Relaxed surfaces of BaMg2In2 (I4/mmm)

Miller indices refer to the conventional cell with roughly a = 4.9 Å, c = 12.4 Å. A slab's termination, or an adsorbate's site, needn't be the most stable one. Unless it was free, the lattice is the bulk crystal's, which may come from another functional.

A (001) slab (6 Ba, 12 In and 12 Mg atoms), relaxed in r2SCAN+rVV10:
30
Lattice="4.8822 0 0 0 9.7645 0 0 0 34.3525" pbc="T T F"
Ba 0 0.006 8.179
In 2.441 2.409 9.317
In 2.441 7.37 9.332
Mg 2.441 0.015 11.038
Mg 0 2.566 10.969
Mg 2.441 4.879 10.959
Mg 0 7.197 10.964
In 0 9.762 12.567
In 0 4.88 12.71
Ba 2.441 2.45 14.092
Ba 2.441 7.317 14.063
In 0 4.9 15.543
In 0 9.749 15.465
Mg 0 2.424 17.16
Mg 2.441 4.899 17.193
Mg 0 7.338 17.193
Mg 2.441 9.749 17.159
In 2.441 2.424 18.809
In 2.441 7.339 18.888
Ba 0 0.006 20.29
Ba 0 4.873 20.26
In 2.441 2.443 21.643
In 2.441 7.326 21.786
Mg 0 7.309 23.315
Mg 2.441 0.127 23.389
Mg 0 2.444 23.393
Mg 2.441 4.758 23.383
In 0 4.915 25.036
In 0 9.718 25.021
Ba 2.441 7.317 26.174

A (103) slab (5 Ba, 10 In and 10 Mg atoms), relaxed in r2SCAN+rVV10:
25
Lattice="4.8822 0 0 -2.4411 9.5852 0 0 0 29.9747" pbc="T T F"
Mg 2.444 1.982 8.137
In 0.005 8.653 8.39
Ba 2.445 5.949 8.732
In 0.003 3.21 9.036
Mg 0.004 0.256 9.42
Mg 0.002 7.764 11.16
In 0.001 4.854 11.356
Ba 2.442 2.111 11.851
In 2.441 8.893 12.276
Mg 2.441 5.95 12.656
Mg 0.001 4.123 14.214
In 0 1.186 14.457
Ba 0 7.98 14.987
In 2.441 5.189 15.518
Mg 2.44 2.251 15.761
Mg 0 0.425 17.319
In 2.441 7.066 17.699
Ba -0.001 4.263 18.124
In 2.44 1.521 18.619
Mg -0.002 8.196 18.814
Mg 2.437 6.119 20.555
In 2.438 3.164 20.939
Ba -0.004 0.425 21.243
In -0.005 7.306 21.585
Mg -0.003 4.393 21.838

A (112) slab (5 Ba, 10 In and 10 Mg atoms), relaxed in r2SCAN+rVV10:
25
Lattice="6.9045 0 0 0 7.0825 0 0 0 29.2529" pbc="T T F"
In 0 4.127 8.061
Ba 3.452 5.379 8.597
Mg 1.704 1.871 8.665
Mg 5.2 1.871 8.665
In 0 6.666 9.192
In 3.452 2.51 10.921
Mg 1.717 0.188 11.555
Mg 5.188 0.188 11.555
Ba 0 3.767 11.722
In 3.452 5.016 12.309
In 0 0.79 13.888
Ba 3.452 2.034 14.626
Mg 1.732 5.576 14.626
Mg 5.173 5.576 14.626
In 0 3.278 15.365
In 3.452 6.136 16.944
Ba 0 0.302 17.531
Mg 1.717 3.881 17.698
Mg 5.188 3.881 17.698
In 3.452 1.559 18.332
In 0 4.485 20.061
Mg 1.704 2.198 20.588
Mg 5.2 2.198 20.588
Ba 3.452 5.772 20.656
In 0 7.024 21.192

A (101) slab (8 Ba, 16 In and 16 Mg atoms), relaxed in r2SCAN+rVV10:
40
Lattice="7.0825 0 0 3.3655 9.1662 0 0 0 33.965" pbc="T T F"
Ba 7.062 0.026 8.13
Mg 3.576 1.369 9.2
Mg 5.185 5.845 9.293
In 7.396 7.694 9.422
In 5.851 3.069 9.658
In 2.767 6.781 10.644
In 1.232 2.147 10.713
Mg 3.493 3.957 11.28
Mg 5.176 8.461 11.328
Ba 5.39 0.617 12.505
Ba 7.102 5.201 12.458
Mg 3.513 6.501 13.531
Mg 1.852 1.931 13.595
In 4.167 3.69 14.176
In 5.806 8.255 14.193
In 8.313 7.352 15.226
In 6.635 2.763 15.268
Mg 1.857 4.526 15.834
Mg 3.532 9.1 15.862
Ba 3.712 1.23 16.979
Ba 5.405 5.824 16.986
Mg 7.259 2.528 18.131
Mg 8.95 7.12 18.103
In 2.482 4.292 18.697
In 4.169 8.868 18.739
In 4.95 3.365 19.789
In 6.677 7.966 19.772
Mg 5.604 0.554 20.434
Mg 7.265 5.123 20.37
Ba 2.015 1.853 21.507
Ba 3.726 6.438 21.46
Mg 7.306 7.76 22.637
Mg 5.623 3.097 22.685
In 6.35 0.273 23.321
In 7.885 4.908 23.252
In 3.265 3.985 24.307
In 5.087 8.527 24.543
Mg 3.932 1.209 24.672
Mg 5.541 5.685 24.765
Ba 9.137 7.029 25.835

A (213) slab (12 Ba, 24 In and 24 Mg atoms), relaxed in r2SCAN+rVV10:
60
Lattice="10.917 0 0 -2.1834 13.9958 0 0 0 27.3771" pbc="T T F"
Ba -2.068 13.976 8.075
In 3.254 1.819 8.252
Mg 1.147 3.772 8.543
In 2.222 8.767 8.493
Mg 0.139 10.766 8.691
Mg 4.392 4.244 9.358
Mg 3.307 11.333 9.394
In 2.291 6.219 9.523
In 1.161 13.319 9.488
Ba 6.534 1.069 9.853
Ba 5.516 8.033 9.87
In 9.777 2.756 9.992
In 8.707 9.849 10.06
Mg 6.505 11.75 10.323
Mg 7.721 4.764 10.371
Mg -0.038 5.302 11.15
Mg -1.045 12.306 11.299
In 9.801 0.25 11.415
In 8.711 7.316 11.408
Ba 2.162 2.017 11.879
Ba 1.057 8.97 11.925
In 5.491 3.809 12.028
In 4.364 10.744 12.061
Mg 3.307 5.795 12.22
Mg 2.198 12.759 12.204
Mg 6.6 6.314 13.223
Mg 5.475 13.297 13.191
In 5.451 1.248 13.372
In 4.404 8.235 13.471
Ba 8.746 3.042 13.679
Ba 7.629 10.087 13.698
In 1.055 4.894 13.906
In 0.007 11.881 14.005
Mg 9.776 6.815 14.154
Mg 8.717 13.827 14.186
Mg 3.26 0.37 15.173
Mg 2.152 7.334 15.157
In 1.095 2.385 15.316
In -0.032 9.32 15.349
Ba 4.402 4.159 15.452
Ba 3.296 11.112 15.498
In 7.664 5.813 15.969
In 6.574 12.879 15.962
Mg 6.504 0.823 16.078
Mg 5.496 7.827 16.227
Mg 8.655 8.365 17.006
Mg 9.871 1.379 17.054
In 7.669 3.281 17.317
In 6.599 10.373 17.385
Ba -0.057 5.096 17.507
Ba -1.076 12.06 17.524
In 3.168 6.91 17.855
In 2.114 13.806 17.889
Mg 2.152 1.796 17.983
Mg 1.067 8.885 18.02
Mg 5.32 2.363 18.686
Mg 4.312 9.357 18.834
In 3.237 4.362 18.884
In 2.204 11.31 19.125
Ba 5.343 13.149 19.302

A (301) slab (14 Ba, 28 In and 28 Mg atoms), relaxed in r2SCAN+rVV10:
70
Lattice="9.7645 0 0 -2.4411 18.7125 0 0 0 27.0945" pbc="T T F"
Ba 7.319 18.567 8.037
Mg 2.44 3.211 8.785
Mg 7.324 3.219 8.781
In 0.005 4.844 8.855
In 4.877 4.847 9.032
In -0.003 7.695 9.044
In 4.89 7.696 9.11
Mg 2.436 9.146 9.281
Mg 7.334 9.161 9.308
Ba 0.007 12.213 9.693
Ba 4.878 12.199 9.704
Mg 7.316 15.268 9.889
In -0.006 16.715 9.878
In 4.887 16.728 9.891
Mg 2.447 15.301 10.013
In 2.43 0.811 10.385
In 7.328 0.821 10.386
Mg 4.878 2.426 10.65
Mg -0.002 2.527 10.709
Ba 2.407 6.02 11.325
Ba 7.359 6.007 11.319
Mg -0.011 8.948 11.788
Mg 4.901 8.987 11.785
In 2.433 10.519 11.836
In 7.341 10.575 11.837
In 2.437 13.339 12.126
In 7.329 13.423 12.092
Mg 0.029 14.999 12.346
Mg 4.852 14.995 12.33
Ba 2.445 17.961 12.642
Ba 7.316 17.953 12.697
Mg 7.304 2.34 12.942
Mg 2.457 2.352 12.927
In 4.881 4.087 13.099
In -0.005 4.07 13.192
In 4.887 6.919 13.903
In 0.001 6.902 13.995
Mg 2.426 8.637 14.168
Mg 7.343 8.649 14.153
Ba 4.89 11.749 14.397
Ba -0.004 11.74 14.453
Mg 2.412 14.702 14.748
Mg 7.354 14.707 14.764
In 4.877 16.278 15.003
In 0.005 16.362 14.969
In 7.306 0.414 15.258
In 2.449 0.47 15.258
Mg -0.018 2.002 15.309
Mg 4.893 2.041 15.307
Ba 2.475 4.969 15.769
Ba 7.288 4.982 15.776
Mg 4.885 8.461 16.385
Mg 0.004 8.562 16.445
In 2.452 10.178 16.71
In 7.319 10.168 16.709
Mg -0.005 14.401 17.082
In 2.447 12.986 17.217
In 7.319 12.973 17.204
Mg 4.89 14.433 17.205
Ba 2.434 17.489 17.401
Ba 7.328 17.503 17.39
Mg 2.446 1.843 17.814
Mg 7.313 1.828 17.787
In -0.008 3.293 17.985
In 4.885 3.294 18.05
In 0.006 6.142 18.062
In 4.877 6.145 18.24
Mg 2.442 7.778 18.31
Mg 7.323 7.77 18.314
Ba 4.886 11.134 19.057

A (110) slab (10 Ba, 20 In and 20 Mg atoms), relaxed in r2SCAN+rVV10:
50
Lattice="6.9045 0 0 0 12.3684 0 0 0 33.0613" pbc="T T F"
Mg 1.726 9.276 8.161
Mg 5.178 9.276 8.161
In 0 7.383 9.472
In 3.452 11.17 9.472
Ba 0 0.3 9.602
Ba 3.452 5.884 9.602
In 3.452 1.682 9.682
In 0 4.503 9.682
Mg 1.726 9.276 11.245
Mg 5.178 9.276 11.245
Mg 1.726 3.092 11.548
Mg 5.178 3.092 11.548
In 3.452 7.672 13.039
In 0 10.881 13.039
In 0 1.361 13.119
In 3.452 4.823 13.119
Ba 0 6.262 13.082
Ba 3.452 12.291 13.082
Mg 1.726 3.092 14.829
Mg 5.178 3.092 14.829
Mg 1.726 9.276 14.81
Mg 5.178 9.276 14.81
Ba 0 0 16.531
In 3.452 1.424 16.549
In 0 4.76 16.549
Ba 3.452 6.184 16.531
In 0 7.608 16.513
In 3.452 10.944 16.513
Mg 1.726 9.276 18.232
Mg 5.178 9.276 18.232
Mg 1.726 3.092 18.251
Mg 5.178 3.092 18.251
In 3.452 7.546 19.942
In 0 11.007 19.942
Ba 3.452 0.078 19.98
In 0 1.487 20.022
In 3.452 4.697 20.022
Ba 0 6.106 19.98
Mg 1.726 9.276 21.513
Mg 5.178 9.276 21.513
Mg 1.726 3.092 21.816
Mg 5.178 3.092 21.816
In 0 7.866 23.379
In 3.452 10.687 23.379
Ba 3.452 6.484 23.459
Ba 0 12.068 23.459
In 3.452 1.199 23.59
In 0 4.986 23.59
Mg 1.726 3.092 24.9
Mg 5.178 3.092 24.9

A (314) slab (8 Ba, 16 In and 16 Mg atoms), relaxed in r2SCAN+rVV10:
40
Lattice="7.0825 0 0 3.3655 15.0677 0 0 0 26.8503" pbc="T T F"
Mg 3.461 1.691 8.237
In 5.738 3.497 8.238
Ba 8.803 10.836 8.795
In 1.167 3.03 9.258
Mg 3.406 4.866 9.257
In 7.566 14.211 9.389
Mg 5.28 12.423 9.495
Ba 7.018 6.397 10.02
In 5.746 9.779 10.516
Mg 1.784 0.435 10.589
Mg 3.529 7.916 10.679
In 9.997 13.583 10.68
Ba 5.44 1.907 11.516
In 8.282 9.232 11.883
Mg 1.877 3.559 12.033
In 4.186 5.387 12.023
Mg 3.54 11.069 12.109
Ba 7.07 12.634 12.818
In 2.439 1.008 13.433
In 6.678 4.865 13.417
Mg 1.858 6.744 13.356
Mg 3.541 14.197 13.494
Ba 5.412 8.308 14.032
Mg 8.943 9.872 14.741
In 4.931 0.487 14.827
Mg 7.239 2.314 14.817
In 4.2 11.71 14.968
Ba 3.677 3.967 15.335
In 2.486 7.358 16.17
Mg 8.954 13.025 16.171
Mg 7.333 5.439 16.261
In 6.737 11.162 16.334
Ba 5.465 14.544 16.831
Mg 7.202 8.519 17.356
In 4.917 6.73 17.461
Mg 5.711 1.008 17.594
In 0.867 2.844 17.592
Ba 3.68 10.105 18.055
In 3.378 2.376 18.612
Mg 5.655 4.182 18.614
